Relaxed structures: Ti2FeCoSb2

Films of Ti2FeCoSb2 with (11-20) faces were cut to different thicknesses. Each has the bulk's composition, and bare surfaces. Indices refer to the conventional cell of the ordered crystal (R3m). On the cubic axes of the simpler crystal in which Fe and Co aren't told apart, (11-20) is of the type {110}. The in-plane lattice was held at the bulk's, and all atoms relaxed.

Ti2FeCoSb2 (R3m), spin-polarized, relaxed in PBEsol:
{"group": "R3m", "cell": {"a": 4.122, "c": 20.335}, "sites": [["Co", "3a", 0, 0, 0.6249], ["Fe", "3a", 0, 0, 0.1251], ["Sb", "3a", 0, 0, 0.2494], ["Sb", "3a", 0, 0, 0.7487], ["Ti", "3a", 0, 0, 0.499], ["Ti", "3a", 0, 0, 0.9995]]}

The (11-20) surface of Ti2FeCoSb2 (R3m), 4.1 Å film, spin-polarized, relaxed in PBEsol:
12
Lattice="7.184 0 0 -2.365 6.7362 0 0 0 15.061" pbc="T T F"
Sb 1.202 1.635 6.247
Sb 3.647 5.113 6.255
Fe 3.508 2.62 6.673
Co -1.181 5.886 6.742
Ti -1.14 3.343 6.759
Ti 1.325 6.686 6.815
Ti 2.507 3.318 8.246
Co 0.001 2.518 8.319
Ti -2.323 6.711 8.302
Fe 2.325 5.988 8.388
Sb 4.829 1.745 8.806
Sb 0.019 5.003 8.814

The (11-20) surface of Ti2FeCoSb2 (R3m), 4.1 Å film, spin-polarized, relaxed in r2SCAN (doubtful):
12
Lattice="7.2791 0.0025 0 -2.394 6.8188 0 0 0 15.061" pbc="T T F"
Sb 1.199 1.643 6.218
Sb 3.677 5.201 6.266
Fe 3.587 2.619 6.456
Ti -1.121 3.374 6.736
Co -1.205 5.968 6.773
Ti 1.329 6.793 6.789
Co -0.008 2.559 8.288
Ti 2.526 3.384 8.272
Ti -2.318 6.783 8.325
Fe 2.39 6.029 8.605
Sb 4.874 1.792 8.795
Sb 0.002 5.053 8.843

The (11-20) surface of Ti2FeCoSb2 (R3m), 6.2 Å film, spin-polarized, relaxed in PBEsol:
18
Lattice="7.184 0 0 -2.365 6.7362 0 0 0 17.1219" pbc="T T F"
Sb 1.141 1.672 6.372
Sb 3.626 5.138 6.365
Fe 3.541 2.588 6.551
Ti 3.61 0.017 6.687
Ti 5.977 3.389 6.653
Co -1.137 5.865 6.666
Sb 4.856 1.668 8.561
Co -0.021 2.524 8.561
Ti 2.534 3.284 8.561
Sb 0.145 4.967 8.561
Fe 2.4 5.939 8.561
Ti -2.251 6.657 8.561
Ti 3.61 0.017 10.435
Ti 5.977 3.389 10.469
Co -1.137 5.865 10.456
Fe 3.541 2.588 10.571
Sb 1.141 1.672 10.75
Sb 3.626 5.138 10.757

The (11-20) surface of Ti2FeCoSb2 (R3m), 6.2 Å film, spin-polarized, relaxed in r2SCAN (doubtful):
18
Lattice="7.2791 0.0025 0 -2.394 6.8188 0 0 0 17.1219" pbc="T T F"
Sb 3.7 5.221 6.328
Sb 1.142 1.67 6.365
Fe 3.579 2.618 6.389
Ti -1.159 3.441 6.623
Co -1.127 5.921 6.623
Ti 1.271 6.778 6.608
Sb 4.875 1.71 8.561
Co -0.035 2.587 8.561
Ti 2.491 3.391 8.561
Sb 0.111 5.075 8.561
Fe 2.448 5.984 8.561
Ti -2.306 6.754 8.561
Ti -1.159 3.441 10.499
Co -1.127 5.921 10.499
Ti 1.271 6.778 10.514
Fe 3.579 2.618 10.733
Sb 1.142 1.67 10.757
Sb 3.7 5.221 10.794

The (11-20) surface of Ti2FeCoSb2 (R3m), 8.2 Å film, spin-polarized, relaxed in PBEsol:
24
Lattice="7.184 0 0 -2.365 6.7362 0 0 0 19.1829" pbc="T T F"
Sb 1.152 1.678 6.368
Sb 3.62 5.122 6.354
Fe 3.556 2.571 6.548
Ti 3.615 0.002 6.718
Ti -1.19 3.399 6.694
Co -1.159 5.881 6.713
Co -0.003 2.527 8.509
Ti 2.49 3.344 8.496
Fe 2.41 5.918 8.497
Ti -2.325 6.693 8.508
Sb 4.829 1.68 8.622
Sb 0.091 5.015 8.672
Sb 1.273 1.647 10.511
Sb 3.646 5.048 10.561
Fe 3.592 2.55 10.686
Ti -1.143 3.325 10.675
Co -1.185 5.896 10.674
Ti 1.308 6.713 10.687
Ti -0.007 0.031 12.488
Co 0.024 2.513 12.469
Ti 2.433 3.37 12.465
Fe 2.373 5.939 12.635
Sb 4.803 1.754 12.829
Sb -0.031 5.046 12.815

The (11-20) surface of Ti2FeCoSb2 (R3m), 8.2 Å film, spin-polarized, relaxed in r2SCAN (doubtful):
24
Lattice="7.2791 0.0025 0 -2.394 6.8188 0 0 0 19.1829" pbc="T T F"
Fe 3.661 2.558 6.273
Sb 1.175 1.7 6.383
Sb 3.674 5.191 6.355
Ti -1.123 3.486 6.647
Co -1.14 5.929 6.665
Ti 1.258 6.72 6.656
Co -0.02 2.586 8.518
Ti 2.478 3.441 8.5
Fe 2.425 5.989 8.536
Ti 4.886 6.784 8.526
Sb 4.871 1.717 8.568
Sb 0.067 5.099 8.685
Sb 1.264 1.69 10.498
Fe 3.622 2.58 10.647
Sb 3.674 5.126 10.615
Ti 3.675 0.031 10.683
Ti 6.083 3.375 10.657
Co -1.217 5.996 10.665
Ti 0.074 0.076 12.535
Co 0.057 2.52 12.518
Ti 2.455 3.311 12.527
Sb 4.871 1.782 12.828
Sb -0.022 5.11 12.8
Fe 2.464 5.968 12.91
